Relaxed surfaces of Hf5Al3C (P63/mcm)

Miller indices refer to the conventional cell with roughly a = 8.2 Å, c = 5.7 Å. A slab's termination, or an adsorbate's site, needn't be the most stable one. Unless it was free, the lattice is the bulk crystal's, which may come from another functional.

A (10-10) slab (12 Al, 4 C and 20 Hf atoms), relaxed in r2SCAN with the first 18 atoms held:
36
Lattice="5.6735 0 0 0 8.1242 0 0 0 27.7146" pbc="T T F"
Al 1.418 2.411 6.197
Al 4.255 5.713 6.197
Hf 0 0 6.767
Hf 2.837 0 6.767
Hf 4.255 3.148 7.548
Hf 1.418 4.976 7.548
Al 4.255 0.783 9.094
Hf 1.418 2.233 9.087
C 0 4.062 9.071
C 2.837 4.062 9.071
Hf 4.255 5.892 9.087
Al 1.418 7.341 9.094
Hf 4.255 3.153 10.665
Hf 1.418 4.972 10.665
Hf 0 0 11.435
Hf 2.837 0 11.435
Al 1.418 2.423 11.929
Al 4.255 5.701 11.929
Al 4.255 1.635 13.29
Al 1.418 6.49 13.29
Hf 0 4.062 13.766
Hf 2.837 4.062 13.766
Hf 1.418 0.904 14.54
Hf 4.255 7.22 14.54
C 0 0 16.139
C 2.837 0 16.139
Hf 4.255 1.83 16.125
Al 1.418 3.278 16.11
Al 4.255 4.847 16.11
Hf 1.418 6.294 16.125
Hf 1.418 0.914 17.661
Hf 4.255 7.21 17.661
Hf 0 4.062 18.437
Hf 2.837 4.062 18.437
Al 4.255 1.652 19.012
Al 1.418 6.473 19.012

A (10-10) slab with F added as an adsorbate (24 Al, 8 C, 1 F and 40 Hf atoms), relaxed in r2SCAN with the first 36 atoms held:
73
Lattice="5.6735 8.1242 0 -5.6735 8.1242 0 0 0 27.7146" pbc="T T F"
Al 1.418 2.411 6.197
Al -1.418 5.713 6.197
Al 1.418 10.535 6.197
Al -1.418 13.837 6.197
Hf 0 0 6.767
Hf -2.837 8.124 6.767
Hf 0 8.124 6.767
Hf 2.837 8.124 6.767
Hf -1.418 3.148 7.548
Hf 1.418 4.976 7.548
Hf -1.418 11.272 7.548
Hf 1.418 13.1 7.548
Hf 1.418 2.233 9.087
C -2.837 4.062 9.071
C 0 4.062 9.071
C 2.837 4.062 9.071
Hf -1.418 5.892 9.087
Al -4.255 7.341 9.094
Al 1.418 7.341 9.094
Al -1.418 8.907 9.094
Al 4.255 8.907 9.094
Hf 1.418 10.357 9.087
C 0 12.186 9.071
Hf -1.418 14.016 9.087
Hf -1.418 3.153 10.665
Hf 1.418 4.972 10.665
Hf -1.418 11.277 10.665
Hf 1.418 13.096 10.665
Hf 0 0 11.435
Hf -2.837 8.124 11.435
Hf 0 8.124 11.435
Hf 2.837 8.124 11.435
Al 1.418 2.423 11.929
Al -1.418 5.701 11.929
Al 1.418 10.547 11.929
Al -1.418 13.826 11.929
Al -4.255 6.486 13.294
Al 1.419 6.486 13.273
Al -1.425 9.755 13.296
Al 4.262 9.755 13.296
Hf -0.002 4.065 13.761
Hf 2.838 4.064 13.764
Hf 0.001 12.182 13.76
Hf 2.835 12.18 13.762
Hf -1.429 7.211 14.539
Hf 4.265 7.211 14.54
Hf -4.256 9.014 14.544
Hf 1.418 9.03 14.527
Al 1.414 3.288 16.087
Al -1.435 4.831 16.124
Hf -4.256 6.305 16.135
Hf 1.418 6.286 16.085
C -0.002 8.108 16.112
C 2.837 8.109 16.112
Hf -1.428 9.952 16.148
Hf 4.262 9.953 16.148
Al 1.416 11.397 16.127
Al -1.397 12.958 16.124
C 0.004 0.008 16.154
C -2.843 8.132 16.153
Hf 1.416 9 17.642
Hf -1.418 7.206 17.661
Hf 4.251 7.208 17.662
Hf -4.256 9.086 17.683
Hf -0.019 3.949 18.425
Hf -2.818 12.078 18.418
Hf 0.037 12.227 18.494
Hf 2.797 12.233 18.49
Al 1.416 6.393 18.941
Al -4.258 6.531 19.034
Al -1.148 9.739 18.999
Al 3.975 9.742 19
F 1.417 2.601 19.41

A (10-10) slab with F added as an adsorbate (24 Al, 8 C, 1 F and 40 Hf atoms), relaxed in r2SCAN with the first 36 atoms held:
73
Lattice="5.6735 8.1242 0 -5.6735 8.1242 0 0 0 27.7146" pbc="T T F"
Al 1.418 2.411 6.197
Al -1.418 5.713 6.197
Al 1.418 10.535 6.197
Al -1.418 13.837 6.197
Hf 0 0 6.767
Hf -2.837 8.124 6.767
Hf 0 8.124 6.767
Hf 2.837 8.124 6.767
Hf -1.418 3.148 7.548
Hf 1.418 4.976 7.548
Hf -1.418 11.272 7.548
Hf 1.418 13.1 7.548
Hf 1.418 2.233 9.087
C -2.837 4.062 9.071
C 0 4.062 9.071
C 2.837 4.062 9.071
Hf -1.418 5.892 9.087
Al -4.255 7.341 9.094
Al 1.418 7.341 9.094
Al -1.418 8.907 9.094
Al 4.255 8.907 9.094
Hf 1.418 10.357 9.087
C 0 12.186 9.071
Hf -1.418 14.016 9.087
Hf -1.418 3.153 10.665
Hf 1.418 4.972 10.665
Hf -1.418 11.277 10.665
Hf 1.418 13.096 10.665
Hf 0 0 11.435
Hf -2.837 8.124 11.435
Hf 0 8.124 11.435
Hf 2.837 8.124 11.435
Al 1.418 2.423 11.929
Al -1.418 5.701 11.929
Al 1.418 10.547 11.929
Al -1.418 13.826 11.929
Al -4.255 6.484 13.285
Al 1.418 6.492 13.295
Al -1.428 9.759 13.291
Al 4.265 9.759 13.291
Hf 0.002 12.178 13.736
Hf 2.835 12.178 13.736
Hf -0.004 4.074 13.788
Hf 2.841 4.074 13.788
Hf -1.41 7.218 14.544
Hf 4.247 7.218 14.544
Hf -4.255 9.019 14.528
Hf 1.418 9.032 14.549
C 0.002 0.002 16.13
Al 1.418 3.249 16.097
Al -1.485 4.841 16.1
Hf -4.255 6.3 16.116
Hf 1.418 6.274 16.14
C -2.839 8.126 16.13
Hf -1.415 9.95 16.129
Hf 4.252 9.95 16.129
Al 1.418 11.427 16.096
Al -1.352 12.966 16.1
C 0.009 8.12 16.155
C 2.828 8.12 16.155
Hf -1.444 7.213 17.662
Hf 4.281 7.213 17.662
Hf -4.255 9.043 17.661
Hf 1.418 9.1 17.673
Hf -0.013 4.068 18.37
Hf -2.824 12.192 18.37
Hf 0.007 12.178 18.458
Hf 2.829 12.178 18.458
Al 1.418 6.618 18.937
Al -4.255 6.488 19
Al -1.435 9.792 19.001
Al 4.272 9.792 19.001
F 1.418 4.993 19.927

A (10-10) slab with F added as an adsorbate (24 Al, 8 C, 1 F and 40 Hf atoms), relaxed in r2SCAN with the first 36 atoms held:
73
Lattice="5.6735 8.1242 0 -5.6735 8.1242 0 0 0 27.7146" pbc="T T F"
Al 1.418 2.411 6.197
Al -1.418 5.713 6.197
Al 1.418 10.535 6.197
Al -1.418 13.837 6.197
Hf 0 0 6.767
Hf -2.837 8.124 6.767
Hf 0 8.124 6.767
Hf 2.837 8.124 6.767
Hf -1.418 3.148 7.548
Hf 1.418 4.976 7.548
Hf -1.418 11.272 7.548
Hf 1.418 13.1 7.548
Hf 1.418 2.233 9.087
C -2.837 4.062 9.071
C 0 4.062 9.071
C 2.837 4.062 9.071
Hf -1.418 5.892 9.087
Al -4.255 7.341 9.094
Al 1.418 7.341 9.094
Al -1.418 8.907 9.094
Al 4.255 8.907 9.094
Hf 1.418 10.357 9.087
C 0 12.186 9.071
Hf -1.418 14.016 9.087
Hf -1.418 3.153 10.665
Hf 1.418 4.972 10.665
Hf -1.418 11.277 10.665
Hf 1.418 13.096 10.665
Hf 0 0 11.435
Hf -2.837 8.124 11.435
Hf 0 8.124 11.435
Hf 2.837 8.124 11.435
Al 1.418 2.423 11.929
Al -1.418 5.701 11.929
Al 1.418 10.547 11.929
Al -1.418 13.826 11.929
Al -4.237 6.494 13.296
Al 1.439 6.483 13.277
Al -1.436 9.754 13.296
Al 4.235 9.765 13.277
Hf 0 4.062 13.718
Hf 0 12.186 13.703
Hf -2.828 4.072 13.841
Hf 2.828 4.052 13.841
Hf -1.413 7.203 14.547
Hf 4.271 7.22 14.522
Hf -4.26 9.046 14.547
Hf 1.403 9.028 14.522
C -0.004 0.012 16.133
Hf -4.24 6.303 16.127
Hf 1.458 6.297 16.099
C -2.837 8.124 16.141
C 0.004 8.112 16.133
C 2.837 8.124 16.1
Hf -1.433 9.946 16.127
Hf 4.216 9.951 16.099
Al 1.325 11.404 16.101
Al -1.325 12.968 16.101
Al 1.277 3.311 16.16
Al -1.277 4.813 16.16
Hf 4.266 7.199 17.648
Hf 1.407 9.049 17.648
Hf -1.418 7.209 17.661
Hf -4.256 9.039 17.661
Hf -2.802 12.169 18.344
Hf 2.802 12.203 18.344
Hf 0 12.186 18.522
Hf 0 4.062 18.851
Al 1.635 6.52 18.944
Al 4.038 9.728 18.944
Al -4.229 6.485 19.005
Al -1.444 9.763 19.005
F 0 4.062 20.759

A (10-10) slab (24 Al, 8 C and 40 Hf atoms), relaxed in r2SCAN with the first 36 atoms held:
72
Lattice="5.6735 8.1242 0 -5.6735 8.1242 0 0 0 27.7146" pbc="T T F"
Al 1.418 2.411 6.197
Al -1.418 5.713 6.197
Al 1.418 10.535 6.197
Al -1.418 13.837 6.197
Hf 0 0 6.767
Hf -2.837 8.124 6.767
Hf 0 8.124 6.767
Hf 2.837 8.124 6.767
Hf -1.418 3.148 7.548
Hf 1.418 4.976 7.548
Hf -1.418 11.272 7.548
Hf 1.418 13.1 7.548
Hf 1.418 2.233 9.087
C -2.837 4.062 9.071
C 0 4.062 9.071
C 2.837 4.062 9.071
Hf -1.418 5.892 9.087
Al -4.255 7.341 9.094
Al 1.418 7.341 9.094
Al -1.418 8.907 9.094
Al 4.255 8.907 9.094
Hf 1.418 10.357 9.087
C 0 12.186 9.071
Hf -1.418 14.016 9.087
Hf -1.418 3.153 10.665
Hf 1.418 4.972 10.665
Hf -1.418 11.277 10.665
Hf 1.418 13.096 10.665
Hf 0 0 11.435
Hf -2.837 8.124 11.435
Hf 0 8.124 11.435
Hf 2.837 8.124 11.435
Al 1.418 2.423 11.929
Al -1.418 5.701 11.929
Al 1.418 10.547 11.929
Al -1.418 13.826 11.929
Al -4.255 6.489 13.29
Al 1.419 6.49 13.289
Al -1.419 9.758 13.29
Al 4.255 9.758 13.29
Hf -2.836 4.061 13.768
Hf 0.001 4.062 13.762
Hf 2.836 4.062 13.766
Hf -0.001 12.186 13.764
Hf -1.418 7.219 14.538
Hf 4.256 7.219 14.538
Hf -4.255 9.027 14.538
Hf 1.419 9.027 14.538
C 0 -0.001 16.139
Al 1.414 3.278 16.111
Al -1.412 4.845 16.11
Hf -4.254 6.296 16.126
Hf 1.42 6.295 16.125
C -2.836 8.123 16.138
C 0 8.123 16.138
C 2.837 8.123 16.137
Hf -1.419 9.951 16.126
Hf 4.255 9.951 16.126
Al 1.415 11.4 16.109
Al -1.418 12.969 16.11
Hf -1.418 7.208 17.661
Hf 4.255 7.208 17.661
Hf -4.255 9.038 17.661
Hf 1.418 9.037 17.661
Hf -2.836 4.061 18.433
Hf 0 4.058 18.446
Hf -2.837 12.183 18.438
Hf -0.001 12.185 18.44
Al -4.254 6.47 19.01
Al 1.419 6.471 19.009
Al -1.417 9.773 19.011
Al 4.248 9.773 19.011

A (22-41) slab (36 Al, 12 C and 60 Hf atoms), relaxed in r2SCAN+rVV10 with the first 40 atoms held:
108
Lattice="14.0346 0 0 7.0173 12.0166 0 0 0 26.1282" pbc="T T F"
Hf 7.017 4.678 10.902
Hf 5.443 7.647 11
Hf 8.592 7.647 11
Al 7.017 1.526 11.314
C 7.017 11.947 11.574
Hf 11.696 11.947 11.574
Hf 16.374 11.947 11.574
Al 14.035 10.352 11.835
Hf 12.46 4.231 12.149
Hf 15.609 4.231 12.149
Hf 14.035 7.2 12.247
Al 11.204 7.138 12.42
Al 16.865 7.138 12.42
Hf 4.678 2.593 12.528
Hf 9.356 2.593 12.528
C 14.035 2.593 12.528
Al 9.848 10.065 12.636
Al 18.221 10.065 12.636
Hf 7.017 10.003 12.809
Hf 1.574 0.956 12.907
Hf 12.46 0.956 12.907
Al 7.017 6.851 13.221
Hf 4.678 5.256 13.481
Hf 9.356 5.256 13.481
C 14.035 5.256 13.481
Al 7.017 3.661 13.742
Hf 12.46 9.557 14.056
Hf 15.609 9.557 14.056
Hf 7.017 0.509 14.154
Al 4.187 0.447 14.327
Al 9.848 0.447 14.327
Hf 4.678 7.919 14.435
Hf 9.356 7.919 14.435
C 14.035 7.919 14.435
Al 2.831 3.374 14.543
Al 11.204 3.374 14.543
Hf 14.035 3.312 14.716
Hf 12.46 6.281 14.814
Hf 15.609 6.281 14.814
Al 14.035 0.16 15.128
Al 14.035 2.463 7.313
Hf 2.495 1.181 7.853
Hf 11.539 1.181 7.853
Al 7.017 11.895 8.09
Hf 5.489 5.71 8.424
Hf 8.545 5.71 8.424
Al 9.832 8.649 8.522
Al 18.237 8.649 8.522
C 7.017 4.017 8.553
Hf 7.017 8.592 8.565
Hf 11.833 3.829 8.676
Hf 16.236 3.829 8.676
Al 11.158 11.174 8.72
Al 16.912 11.174 8.72
Hf 5.434 2.512 9.127
Hf 8.601 2.512 9.127
Hf 14.035 11.082 9.095
C 7.017 1.076 9.335
Al 14.035 8.072 9.42
Hf 11.556 6.614 9.567
Hf 16.514 6.614 9.567
C 7.017 6.648 9.658
Al 14.035 5.151 9.926
Hf 14.035 1.915 10.347
Hf 8.602 10.962 10.258
Hf 19.467 10.962 10.258
Al 2.836 1.823 10.515
Al 11.199 1.823 10.515
Hf 11.739 9.203 10.629
Hf 16.33 9.203 10.629
C 7.017 9.302 10.624
Al 4.193 4.73 10.71
Al 9.842 4.73 10.71
Hf 9.292 10.586 15.331
Hf 18.778 10.586 15.331
C 14.035 10.597 15.463
Al 7.017 8.841 15.654
Hf 5.4 2.848 15.889
Hf 8.635 2.848 15.889
Hf 7.017 5.786 15.93
Al 4.185 5.68 16.183
Al 9.85 5.68 16.183
C 7.017 1.224 16.367
Hf 2.469 1.162 16.462
Hf 11.566 1.162 16.462
Hf 14.035 8.615 16.502
Al 11.187 8.822 16.525
Al 16.882 8.822 16.525
Hf 12.432 11.651 16.675
Hf 15.637 11.651 16.675
C 7.017 3.889 17.226
Al 14.035 5.748 17.235
Hf 11.853 3.929 17.285
Hf 16.216 3.929 17.285
Al 14.035 1.876 17.52
Hf 7.017 10.917 17.647
Hf 5.439 7.95 17.762
Hf 8.595 7.95 17.762
Al 9.877 10.681 18.089
Al 18.192 10.681 18.089
Hf 11.465 6.659 18.189
Hf 16.604 6.659 18.189
Hf 7.017 2.031 18.37
C 7.017 6.489 18.36
Al 4.194 2.087 18.476
Al 9.841 2.087 18.476
Hf 5.469 4.839 18.48
Hf 8.565 4.839 18.48
